Relaxed structures from a DFT study of Nb on C's site in SiC (P63mc)

They can include metastable forms and reference structures, such as a clean host or a free molecule. Learned potentials proposed many of the starting structures, and made any amorphous part.

A periodic cell (C47NbSi48, charge +1), relaxed in r2SCAN:
96
Lattice="0 0 10.0772 9.2335 5.3309 0 0 10.6619 0" pbc="T T T"
Si 0.01 5.34 0.024
Si 3.1 5.324 0.027
Si 6.172 5.321 0.035
Si 1.58 7.989 0.044
Si 4.639 7.983 0.024
Si 7.719 8.018 0.044
Si 6.171 10.667 0.027
Si 4.632 13.325 0.023
Si 7.705 13.329 0.035
Nb 0.574 10.984 1.185
C 1.521 2.617 1.886
C 3.093 5.278 1.904
C 6.169 5.335 1.91
C 1.584 7.877 1.929
C 4.605 7.977 1.905
C 7.625 8.077 1.929
C 9.222 10.643 1.905
C 3.035 10.652 1.886
C 6.126 10.684 1.904
C 4.617 13.316 1.903
C 7.716 13.318 1.91
Si 1.529 4.418 2.519
Si 4.638 4.421 2.53
Si 3.107 7.034 2.543
Si 0.005 7.075 2.538
Si 6.141 7.111 2.537
Si 4.6 9.76 2.519
Si 7.654 9.817 2.543
Si 3.073 12.424 2.544
Si 6.158 12.45 2.53
Si 7.81 15.159 2.496
Si 9.108 7.253 2.697
Si 1.61 9.573 2.698
C 1.551 4.444 4.413
C 4.633 4.431 4.424
C 0.016 7.101 4.435
C 3.104 7.085 4.435
C 6.168 7.108 4.434
C 4.634 9.767 4.413
C 7.697 9.79 4.434
C 3.08 12.429 4.433
C 6.164 12.442 4.423
C 7.722 15.109 4.443
C 9.227 7.148 4.545
C 1.58 9.731 4.546
Si 3.099 5.316 5.049
Si 6.168 5.324 5.029
Si 0.014 10.659 5.045
Si 6.164 10.671 5.049
Si 4.632 13.324 5.049
Si 7.705 13.324 5.029
Si 1.561 2.693 5.055
Si 0.012 5.329 5.052
Si 1.57 7.943 5.079
Si 4.631 7.991 5.052
Si 7.674 8.033 5.079
Si 3.123 10.65 5.055
C 1.567 2.701 6.924
C 0.017 5.327 6.943
C 3.095 5.323 6.94
C 6.147 5.324 6.924
C 1.578 7.953 6.948
C 4.632 7.996 6.943
C 7.686 8.035 6.948
C 3.133 10.651 6.925
C 6.168 10.663 6.94
C 4.637 13.327 6.94
C 7.695 13.306 6.924
C 0.012 10.657 7.062
Si 7.59 6.296 7.518
Si 0.024 8.739 7.519
Si 1.675 11.617 7.482
Si 0.012 3.564 7.575
Si 3.114 3.564 7.577
Si 1.563 6.187 7.595
Si 4.617 6.219 7.578
Si 3.103 8.872 7.575
Si 6.15 8.905 7.595
Si 7.705 11.533 7.578
Si 4.654 11.559 7.578
Si 6.171 14.212 7.576
Si 0 10.651 9.062
C 1.641 11.597 9.327
C 7.685 6.256 9.437
C 0.037 8.841 9.437
C 0.01 3.567 9.464
C 3.104 3.558 9.465
C 1.562 6.212 9.483
C 4.639 6.213 9.47
C 3.104 8.869 9.464
C 6.17 8.891 9.483
C 4.644 11.554 9.466
C 7.71 11.555 9.47
C 6.18 14.217 9.47
Si 1.549 2.7 10.058
Si 3.124 10.636 10.058

A periodic cell (C47NbSi48, atomic moments summing to 0.4 μB), relaxed in r2SCAN:
96
Lattice="0 0 10.0772 9.2335 5.3309 0 0 10.6619 0" pbc="T T T"
Si 4.61 2.682 0.004
Si 3.071 5.344 0.003
Si 6.139 5.359 0.001
Si 9.221 10.678 0.003
Si 7.686 13.367 0.01
Nb 0.345 9.774 1.786
C 3.11 10.701 1.83
C 1.537 2.67 1.869
C 3.049 5.308 1.885
C 6.028 5.359 1.889
C 1.589 7.86 1.872
C 4.647 8 1.864
C 7.687 7.984 1.87
C 6.182 10.683 1.882
C 9.217 10.653 1.888
C 4.62 13.324 1.893
C 7.719 13.361 1.905
Si 3.058 1.784 2.507
Si 1.513 4.431 2.509
Si 4.553 4.433 2.522
Si 9.225 6.989 2.456
Si 3.131 7.057 2.534
Si 6.151 7.118 2.509
Si 4.666 9.777 2.506
Si 7.697 9.754 2.509
Si 6.164 12.457 2.533
Si 0 7.074 2.558
Si 7.441 4.481 2.66
Si 2.311 9.36 2.851
C 3.058 1.781 4.405
C 4.577 4.443 4.416
C 1.513 4.452 4.401
C 3.071 7.096 4.435
C 6.139 7.113 4.409
C 9.213 7.111 4.399
C 4.62 9.791 4.414
C 7.682 9.779 4.402
C 6.143 12.446 4.425
C 9.21 12.445 4.442
C 7.597 4.44 4.514
C 1.522 9.75 4.469
Si 1.509 2.676 5.008
Si 4.599 2.672 5.039
Si 3.05 5.322 5.05
Si 9.186 5.342 5.004
Si 4.612 8.005 5.04
Si 7.687 8.004 5.014
Si 6.16 10.675 5.044
Si 9.214 10.66 5.043
Si 6.088 5.347 5.077
Si 1.518 7.966 5.096
Si 3.091 10.692 5.069
Si 7.665 13.333 5.08
C 1.53 2.703 6.888
C 4.609 2.683 6.926
C 3.06 5.344 6.931
C 6.111 5.354 6.94
C 9.22 5.355 6.906
C 4.609 8.017 6.925
C 7.681 8.028 6.896
C 3.083 10.679 6.925
C 6.155 10.686 6.929
C 9.218 10.678 6.928
C 1.528 8.003 6.963
C 7.691 13.348 6.964
Si 1.544 0.936 7.49
Si 7.655 6.26 7.503
Si 6.15 8.911 7.55
Si 9.223 8.901 7.544
Si 3.069 3.571 7.553
Si 6.143 3.578 7.571
Si 1.525 6.219 7.568
Si 4.59 6.243 7.569
Si 3.077 8.902 7.556
Si 4.62 11.574 7.561
Si 7.691 11.57 7.576
Si 9.232 14.252 7.577
C 1.58 0.974 9.339
C 3.083 3.582 9.445
C 1.53 6.219 9.449
C 7.62 6.295 9.367
C 3.083 8.905 9.441
C 6.148 8.925 9.441
C 9.225 8.907 9.442
C 4.614 11.575 9.446
C 6.15 3.584 9.464
C 4.596 6.245 9.455
C 0.01 8.924 9.489
C 7.694 11.583 9.464
Si 9.211 5.524 9.855
Si 3.052 10.687 10.04
Si 1.545 2.701 10.062
Si 1.57 7.989 10.053
Si 4.625 8.018 10.067
Si 7.674 8.033 10.066
Si 6.151 10.692 10.074

A periodic cell (C47NbSi48, charge -1), relaxed in r2SCAN:
96
Lattice="0 0 10.0772 9.2335 5.3309 0 0 10.6619 0" pbc="T T T"
Si 0.023 5.345 0.004
Si 3.103 5.337 0
Si 6.192 5.357 0.008
Si 4.641 8.01 0.003
Si 6.172 10.681 -0.001
Si 7.736 13.345 0.008
Si 0.033 0.019 0.143
C 4.551 2.627 1.831
C 1.589 2.766 1.849
C 3.189 10.655 1.849
C 3.128 5.328 1.883
C 0.043 5.361 1.888
C 6.172 5.421 1.865
C 1.657 7.898 1.854
C 4.667 8.018 1.888
C 7.668 8.146 1.854
C 6.178 10.707 1.883
C 7.782 13.293 1.864
Si 0.015 2.017 2.398
Si 1.754 9.666 2.399
Si 3.05 1.761 2.477
Si 4.63 4.386 2.533
Si 1.579 4.496 2.507
Si 0.06 7.136 2.512
Si 3.163 7.074 2.509
Si 6.209 7.145 2.512
Si 4.683 9.782 2.506
Si 7.707 9.863 2.509
Si 6.114 12.478 2.533
Nb 8.848 5.108 2.715
Si 6.865 14.624 2.848
C 3.067 1.77 4.379
C 1.53 4.434 4.405
C 4.58 4.45 4.44
C 0.002 7.104 4.416
C 3.083 7.103 4.407
C 6.154 7.11 4.415
C 9.202 7.068 4.354
C 1.489 9.764 4.354
C 4.606 9.769 4.405
C 7.694 9.778 4.406
C 6.144 12.403 4.44
C 7.627 4.402 4.562
Si 1.529 2.642 5.001
Si 4.609 2.66 5.033
Si 0 5.327 5.03
Si 3.057 5.335 5.045
Si 1.535 7.99 5.019
Si 4.615 7.997 5.03
Si 7.689 7.995 5.019
Si 6.149 10.641 5.045
Si 3.053 10.664 5.001
Si 6.109 5.349 5.105
Si 7.687 13.276 5.105
Si 9.224 15.986 5.139
C 1.538 2.66 6.9
C 4.619 2.667 6.92
C 0.004 5.333 6.918
C 3.076 5.34 6.926
C 1.546 8.001 6.913
C 4.622 7.999 6.918
C 7.702 8 6.913
C 3.073 10.663 6.9
C 6.162 10.655 6.925
C 0.009 0.005 6.98
C 6.146 5.344 6.971
C 7.701 13.312 6.971
Si 0.008 3.558 7.546
Si 3.08 3.561 7.539
Si 3.087 8.889 7.546
Si 4.625 11.548 7.539
Si 1.556 0.898 7.584
Si 6.158 3.555 7.581
Si 1.544 6.222 7.553
Si 4.61 6.232 7.579
Si 7.698 6.237 7.59
Si 0.017 8.878 7.591
Si 6.161 8.887 7.553
Si 7.702 11.537 7.578
C 0.02 3.57 9.436
C 3.099 3.575 9.418
C 1.56 6.217 9.437
C 3.102 8.893 9.437
C 6.165 8.905 9.437
C 4.645 11.559 9.418
C 1.568 0.905 9.471
C 6.176 3.565 9.473
C 4.634 6.235 9.46
C 7.723 6.246 9.463
C 0.038 8.896 9.463
C 7.716 11.557 9.459
Si 1.57 2.693 10.052
Si 4.614 2.664 10.059
Si 1.572 7.984 10.061
Si 7.7 8.03 10.061
Si 3.117 10.675 10.053

A periodic cell (C91NbSi92, charge +1), relaxed in r2SCAN:
184
Lattice="1.5389 7.9964 10.0772 10.7724 7.9964 0 -9.2335 10.6619 0" pbc="T T T"
Si -1.529 2.693 0.028
Si -3.083 5.339 0.009
Si -0.008 5.347 0.012
Si 3.081 5.339 0.012
Si 6.158 5.334 0.011
Si -4.608 7.988 0.004
Si -1.54 7.999 0.011
Si 1.538 7.997 0.012
Si 4.617 7.996 0.016
Si 7.697 7.994 0.019
Si -3.072 10.66 0.008
Si 0.001 10.661 0.014
Si 3.077 10.66 0.014
Si 6.158 10.661 0.012
Si -4.62 13.327 0.011
Si -1.541 13.328 0.014
Si 1.542 13.326 0.013
Si 4.624 13.318 0.013
Si 0 15.995 0.022
Si 3.109 15.99 0.029
Nb 2.115 18.995 1.179
C 1.508 2.628 1.869
C -0.016 5.338 1.903
C 3.069 5.317 1.9
C -4.63 7.996 1.893
C -1.544 7.997 1.903
C 1.536 7.993 1.903
C 4.614 7.984 1.902
C 7.706 8.011 1.891
C -6.209 10.662 1.869
C -3.101 10.66 1.894
C -0.011 10.655 1.904
C 3.067 10.651 1.903
C 6.141 10.654 1.897
C 9.152 10.754 1.915
C -4.634 13.318 1.897
C -1.546 13.325 1.897
C 1.533 13.307 1.896
C 4.629 13.29 1.896
C 7.667 13.36 1.896
C 3.117 15.879 1.915
C -3.07 15.992 1.892
C 0.021 15.988 1.895
Si 1.516 4.426 2.513
Si -1.584 4.496 2.537
Si -3.093 7.124 2.525
Si -0.002 7.114 2.53
Si 3.071 7.101 2.528
Si 6.177 7.109 2.516
Si -4.649 9.769 2.516
Si -1.555 9.773 2.525
Si 1.53 9.766 2.529
Si 4.609 9.766 2.521
Si 7.672 9.782 2.531
Si -6.178 12.43 2.541
Si -3.087 12.438 2.525
Si -0.008 12.434 2.521
Si 3.076 12.43 2.521
Si 6.156 12.424 2.528
Si 4.641 15.045 2.539
Si -4.612 15.099 2.519
Si -1.524 15.11 2.522
Si 1.541 15.074 2.531
Si 0.114 17.831 2.482
Si 10.635 9.93 2.687
Si 3.145 17.575 2.686
C 1.537 4.439 4.411
C -0.003 7.109 4.439
C 3.076 7.107 4.436
C -4.623 9.777 4.415
C -1.546 9.775 4.418
C 1.534 9.768 4.439
C 4.616 9.772 4.415
C 7.694 9.776 4.428
C -6.171 12.432 4.432
C -3.08 12.44 4.419
C -0.001 12.445 4.413
C 3.076 12.445 4.412
C 6.155 12.434 4.425
C 9.216 12.453 4.43
C -4.607 15.099 4.41
C -1.526 15.108 4.415
C 1.546 15.103 4.427
C 4.623 15.091 4.433
C 7.683 15.109 4.42
C -3.059 17.765 4.405
C 0.023 17.78 4.414
C 3.107 17.734 4.523
C 1.52 20.481 4.524
Si -0.01 5.321 5.03
Si -1.558 7.999 5.028
Si 1.534 7.992 5.04
Si 4.643 7.99 5.011
Si -3.084 10.666 5.042
Si -0.011 10.676 5.021
Si 3.082 10.677 5.016
Si 6.156 10.66 5.044
Si -4.619 13.323 5.043
Si -1.539 13.334 5.039
Si 1.537 13.331 5.042
Si 4.619 13.321 5.05
Si -6.144 15.977 5.017
Si -3.064 15.991 5.033
Si 0.01 16.006 5.038
Si 6.148 15.997 5.049
Si -1.518 18.655 5.034
Si 9.204 10.685 5.093
Si 7.681 13.336 5.053
Si 3.086 15.96 5.094
Si 1.543 18.661 5.059
Si 4.628 18.655 5.08
Si 3.08 21.336 5.078
C -3.078 10.664 6.934
C -0.009 10.697 6.906
C 3.082 10.697 6.895
C 6.155 10.664 6.934
C -4.61 13.322 6.933
C -1.538 13.337 6.929
C 1.539 13.333 6.932
C 4.617 13.332 6.939
C 7.69 13.333 6.942
C 10.757 13.306 6.917
C -6.128 15.967 6.903
C -3.069 15.992 6.923
C 0.005 15.996 6.933
C 6.149 15.998 6.938
C 9.206 15.989 6.916
C -4.581 18.646 6.89
C -1.527 18.656 6.929
C 1.534 7.992 7.037
C 3.078 15.979 6.968
C 1.544 18.66 6.95
C 4.624 18.661 6.958
C -0.018 21.329 6.966
C 3.086 21.327 6.958
Si -0.118 8.965 7.5
Si 3.195 8.951 7.46
Si -7.681 16.739 7.5
Si -4.6 16.871 7.547
Si -1.553 11.572 7.567
Si 1.535 11.568 7.553
Si 4.629 11.567 7.561
Si 7.685 11.556 7.584
Si -3.075 14.219 7.562
Si 0 14.224 7.565
Si 3.077 14.211 7.583
Si 6.152 14.223 7.573
Si 9.227 14.214 7.567
Si -1.531 16.881 7.563
Si 1.539 16.882 7.577
Si 4.614 16.881 7.58
Si 7.673 16.888 7.571
Si -3.052 19.549 7.554
Si 0.003 19.543 7.576
Si 3.08 19.544 7.58
Si 6.16 19.546 7.577
Si 1.531 22.194 7.58
Si 4.633 22.192 7.579
Si 1.523 7.987 9.058
C 3.165 8.936 9.307
C 1.532 11.569 9.447
C -4.604 16.871 9.44
C 10.745 16.924 9.415
C 3.102 24.833 9.416
C -1.538 11.556 9.462
C 4.622 11.563 9.454
C -3.079 14.214 9.455
C -0.004 14.222 9.461
C 3.077 14.214 9.474
C 6.158 14.22 9.465
C 9.246 14.221 9.458
C -1.537 16.881 9.46
C 1.538 16.881 9.47
C 4.618 16.88 9.471
C 7.699 16.879 9.462
C -3.064 19.549 9.45
C 0.003 19.546 9.468
C 3.079 19.546 9.47
C 6.159 19.542 9.466
C -1.544 22.216 9.471
C 1.54 22.216 9.466
C 4.626 22.212 9.469
Si 3.071 10.702 10.042
Si -4.585 18.636 10.041

A periodic cell (C91NbSi92, charge -1), relaxed in r2SCAN:
184
Lattice="1.5389 7.9964 10.0772 10.7724 7.9964 0 -9.2335 10.6619 0" pbc="T T T"
Si -3.082 5.331 0.003
Si -0.003 5.324 0.002
Si 3.08 5.331 0.003
Si 6.155 5.335 0.002
Si -1.541 7.995 -0.001
Si -3.085 10.667 0.001
Si -4.621 13.324 0.001
Si -1.537 13.335 0
Si 4.623 13.322 0
Si 0.003 16.02 0.004
C -4.532 7.944 1.837
C -6.145 10.704 1.81
C 3.113 15.822 1.843
Nb 1.933 17.764 1.808
C 1.533 2.663 1.871
C -0.003 5.316 1.887
C 3.075 5.326 1.888
C -1.52 7.988 1.885
C 1.527 7.989 1.882
C 4.574 7.995 1.882
C 7.578 8.019 1.886
C 9.227 10.626 1.877
C -3.069 10.658 1.884
C -0.004 10.654 1.884
C 3.072 10.658 1.881
C 6.145 10.657 1.882
C -4.617 13.325 1.888
C -1.533 13.341 1.886
C 1.533 13.303 1.885
C 4.639 13.303 1.887
C 7.711 13.295 1.889
C -3.079 15.995 1.889
C 0.033 16.021 1.896
Si -1.528 4.4 2.516
Si 1.532 4.42 2.511
Si -3.042 7.078 2.499
Si 0 7.094 2.513
Si 3.055 7.101 2.512
Si 6.094 7.11 2.518
Si -4.612 9.716 2.524
Si -1.54 9.767 2.511
Si 1.533 9.769 2.508
Si 4.606 9.771 2.51
Si 7.674 9.777 2.517
Si -6.176 12.432 2.496
Si -3.078 12.434 2.512
Si -0.004 12.43 2.511
Si 3.087 12.437 2.509
Si 6.161 12.423 2.516
Si -4.619 15.096 2.515
Si -1.523 15.122 2.523
Si 1.552 15.064 2.541
Si 4.699 15.09 2.54
Si 1.542 20.287 2.463
Si -0.212 17.825 2.641
Si 3.922 17.294 2.875
C 1.533 4.43 4.409
C -0.008 7.097 4.406
C 3.062 7.101 4.405
C -4.592 9.78 4.436
C -1.537 9.767 4.406
C 1.534 9.77 4.4
C 4.609 9.772 4.403
C 7.683 9.766 4.417
C -6.168 12.426 4.403
C -3.079 12.436 4.409
C -0.006 12.438 4.403
C 3.074 12.443 4.402
C 6.156 12.429 4.414
C 9.234 12.426 4.415
C -4.626 15.098 4.41
C -1.55 15.098 4.413
C 1.522 15.093 4.431
C 4.623 15.07 4.444
C 7.694 15.09 4.399
C -3.105 17.764 4.409
C 1.524 20.421 4.41
C 3.056 17.731 4.465
C -0.089 17.755 4.508
Si 0 5.322 5.037
Si -1.549 7.987 5.02
Si 1.526 7.991 5.02
Si 4.601 7.992 5.022
Si 9.235 10.648 5.034
Si -3.064 10.665 5.047
Si -0.003 10.664 5.017
Si 3.071 10.671 5.012
Si 6.15 10.657 5.035
Si -4.625 13.318 5.023
Si -1.545 13.324 5.031
Si 1.531 13.318 5.04
Si 7.696 13.319 5.034
Si -6.167 15.986 5.031
Si -3.089 15.988 5.032
Si 6.16 15.987 5.041
Si 1.499 18.649 5.016
Si 3.056 21.306 5.023
Si 4.619 13.306 5.052
Si 3.064 15.946 5.091
Si -0.025 15.98 5.063
Si -1.59 18.663 5.08
Si 4.628 18.667 5.074
C 1.531 8.009 6.904
C -3.072 10.666 6.934
C -0.003 10.678 6.896
C 3.075 10.685 6.886
C 6.15 10.663 6.922
C -4.618 13.322 6.911
C -1.539 13.327 6.92
C 1.536 13.325 6.928
C 4.616 13.32 6.938
C 7.695 13.327 6.927
C 10.779 13.335 6.936
C -6.159 15.993 6.922
C -3.078 15.99 6.917
C -0.005 15.982 6.942
C 6.155 15.991 6.93
C 9.219 15.989 6.902
C -4.616 18.658 6.899
C 1.53 18.651 6.924
C 4.615 18.658 6.946
C -0.004 21.325 6.929
C 3.072 21.32 6.918
C 3.072 15.976 6.959
C -1.56 18.669 6.95
Si -0.03 8.906 7.503
Si 3.089 8.914 7.487
Si 1.536 11.55 7.547
Si -3.08 14.211 7.547
Si -4.615 16.882 7.543
Si 4.615 22.202 7.543
Si 4.614 11.549 7.556
Si 7.691 11.549 7.559
Si -1.538 11.555 7.557
Si -0.003 14.21 7.565
Si 3.075 14.202 7.574
Si 6.155 14.214 7.559
Si 9.234 14.22 7.555
Si -7.684 16.899 7.566
Si -1.543 16.885 7.558
Si 1.53 16.88 7.565
Si 4.615 16.875 7.564
Si 7.692 16.883 7.555
Si -0.005 19.548 7.561
Si 3.064 19.546 7.557
Si 6.159 19.548 7.562
Si -3.09 19.554 7.566
Si 1.539 22.214 7.558
C 3.114 8.954 9.332
C -1.548 11.563 9.448
C 1.534 11.551 9.442
C 4.623 11.562 9.447
C -3.078 14.209 9.436
C -4.601 16.878 9.43
C -1.53 16.888 9.442
C 7.684 16.883 9.448
C 10.706 16.937 9.366
C -3.084 19.549 9.445
C 3.07 19.548 9.45
C 4.623 22.191 9.427
C -0.001 14.213 9.456
C 3.075 14.21 9.461
C 6.155 14.22 9.453
C 9.234 14.228 9.454
C 1.535 16.882 9.455
C 4.609 16.881 9.452
C 6.153 19.544 9.45
C -0.003 19.553 9.454
C -1.54 22.217 9.453
C 1.543 22.227 9.455
C 3.095 24.9 9.479
Si 1.523 8.167 9.889
Si -4.65 18.666 10.042
Si -0.017 10.676 10.07
Si 3.088 10.676 10.064
Si -3.054 15.984 10.058
Si 3.071 15.991 10.075
Si 6.147 15.995 10.075
Si 9.226 16.003 10.075
Si 1.532 18.66 10.076
Si 4.611 18.66 10.073
Si 7.691 18.659 10.073
Si 3.078 21.327 10.074
Si 4.655 23.962 10.051

A periodic cell (C91NbSi92, atomic moments summing to 0.5 μB), relaxed in r2SCAN:
184
Lattice="1.5389 7.9964 10.0772 10.7724 7.9964 0 -9.2335 10.6619 0" pbc="T T T"
Si -0.01 5.329 0.001
Si 3.076 5.324 0.005
Si 1.535 7.991 0.001
Si 4.608 7.994 0.003
Si -3.074 10.659 0.002
Si 0 10.662 0.002
Si 3.08 10.661 0.003
Si -4.626 13.324 0.006
Si -1.545 13.326 0.003
Si 1.54 13.329 0.002
Si 4.624 13.324 0.002
Nb 2.379 19.041 1.496
C 1.539 2.665 1.889
C -0.008 5.333 1.887
C 3.081 5.323 1.888
C -4.612 7.996 1.885
C -1.537 7.999 1.883
C 1.543 7.993 1.884
C 4.629 7.99 1.887
C 7.726 8.016 1.867
C -6.108 10.642 1.908
C -3.064 10.663 1.888
C 0.005 10.663 1.886
C 3.079 10.656 1.887
C 6.149 10.655 1.884
C 9.148 10.756 1.884
C -4.617 13.323 1.893
C -1.534 13.338 1.887
C 1.545 13.32 1.887
C 4.634 13.29 1.886
C 7.671 13.36 1.878
C 3.126 15.891 1.885
C -3.061 16 1.881
C 0.04 16.011 1.874
Si 0.181 17.877 2.437
Si 1.535 4.437 2.517
Si -1.58 4.497 2.516
Si -3.082 7.12 2.509
Si 0.002 7.11 2.507
Si 3.087 7.104 2.51
Si 6.195 7.118 2.506
Si -4.592 9.767 2.529
Si -1.53 9.775 2.511
Si 1.542 9.771 2.509
Si 4.617 9.767 2.513
Si 7.68 9.777 2.516
Si -3.068 12.442 2.519
Si 0.003 12.444 2.508
Si 3.082 12.429 2.517
Si 6.162 12.423 2.517
Si 4.655 15.043 2.52
Si -4.602 15.107 2.513
Si -1.507 15.131 2.509
Si 1.547 15.094 2.521
Si -6.142 12.438 2.567
Si 10.635 10.039 2.712
Si 3.345 17.485 2.811
C 1.547 4.45 4.409
C -0.003 7.106 4.394
C 3.087 7.108 4.4
C -4.593 9.774 4.426
C -1.532 9.774 4.401
C 1.541 9.774 4.399
C 4.619 9.772 4.407
C 7.7 9.778 4.417
C -6.157 12.434 4.448
C -3.07 12.443 4.413
C 0.004 12.45 4.397
C 3.081 12.437 4.41
C 6.158 12.43 4.413
C 9.218 12.45 4.41
C -4.6 15.103 4.403
C -1.519 15.117 4.404
C 1.558 15.108 4.422
C 4.629 15.086 4.422
C 7.685 15.102 4.398
C -3.056 17.774 4.401
C 0.036 17.789 4.396
C 1.525 20.501 4.54
C 3.15 17.716 4.603
Si -0.009 5.329 5.016
Si -1.55 7.99 5.004
Si 1.537 7.993 5.004
Si 4.632 7.993 5.018
Si -3.06 10.665 5.039
Si 0.004 10.676 5.005
Si 3.079 10.661 5.024
Si 6.157 10.655 5.036
Si -4.606 13.331 5.044
Si -1.53 13.341 5.028
Si 1.542 13.328 5.034
Si 4.622 13.312 5.044
Si 7.685 13.332 5.038
Si -6.138 15.992 5.013
Si -3.059 15.999 5.024
Si 0.018 16.018 5.023
Si 6.16 15.99 5.042
Si -1.509 18.656 5.022
Si 1.557 18.666 5.044
Si 9.203 10.692 5.095
Si 3.099 15.939 5.123
Si 4.664 18.657 5.109
Si 3.088 21.35 5.082
C 1.519 7.988 6.894
C -3.073 10.664 6.926
C -0.006 10.686 6.879
C 3.071 10.661 6.91
C 6.151 10.659 6.926
C -4.608 13.329 6.931
C -1.535 13.336 6.918
C 1.539 13.325 6.924
C 4.613 13.318 6.933
C 7.684 13.325 6.927
C 10.755 13.313 6.894
C -6.137 15.982 6.893
C -3.07 15.996 6.915
C 0.007 15.998 6.921
C 6.147 15.99 6.928
C 9.202 15.979 6.876
C -4.614 18.653 6.906
C -1.533 18.659 6.921
C 1.547 18.663 6.943
C 3.079 15.965 6.983
C 4.637 18.665 6.975
C -0.022 21.332 6.963
C 3.089 21.332 6.956
Si -0.064 8.913 7.447
Si 3.079 8.883 7.511
Si 1.53 11.548 7.54
Si -1.54 11.561 7.549
Si 9.226 14.214 7.54
Si -7.695 16.834 7.474
Si -4.611 16.878 7.536
Si 7.684 16.881 7.549
Si -3.075 19.544 7.547
Si 4.613 11.541 7.556
Si 7.678 11.553 7.576
Si -3.071 14.223 7.552
Si 0.002 14.222 7.552
Si 3.075 14.195 7.584
Si 6.149 14.214 7.562
Si -1.532 16.884 7.55
Si 1.539 16.883 7.569
Si 4.618 16.877 7.579
Si 0 19.545 7.566
Si 3.083 19.55 7.576
Si 6.171 19.553 7.577
Si 1.533 22.21 7.565
Si 4.629 22.213 7.566
C 10.632 16.939 9.296
C 3.067 24.798 9.347
C 3.078 8.886 9.38
C 1.521 11.55 9.439
C -1.545 11.562 9.444
C -3.079 14.22 9.446
C -0.003 14.219 9.448
C 9.233 14.218 9.439
C -4.613 16.87 9.435
C -1.54 16.882 9.448
C 7.669 16.881 9.441
C -3.075 19.547 9.448
C 4.611 11.544 9.451
C 3.074 14.201 9.469
C 6.15 14.213 9.454
C 1.537 16.881 9.46
C 4.611 16.878 9.464
C -0.002 19.545 9.458
C 3.08 19.548 9.463
C 6.16 19.549 9.461
C -1.551 22.213 9.465
C 1.532 22.204 9.453
C 4.624 22.213 9.458
Si 1.345 7.956 9.621
Si 3.055 10.677 10.049
Si -4.593 18.632 10.042
Si -0.012 10.664 10.068
Si -1.545 13.335 10.07
Si 7.694 13.33 10.076
Si -3.073 15.989 10.073
Si -0.002 15.994 10.074
Si 9.202 16 10.062
Si 7.694 18.657 10.075
Si 1.534 23.977 10.072
Si 4.624 23.99 10.068
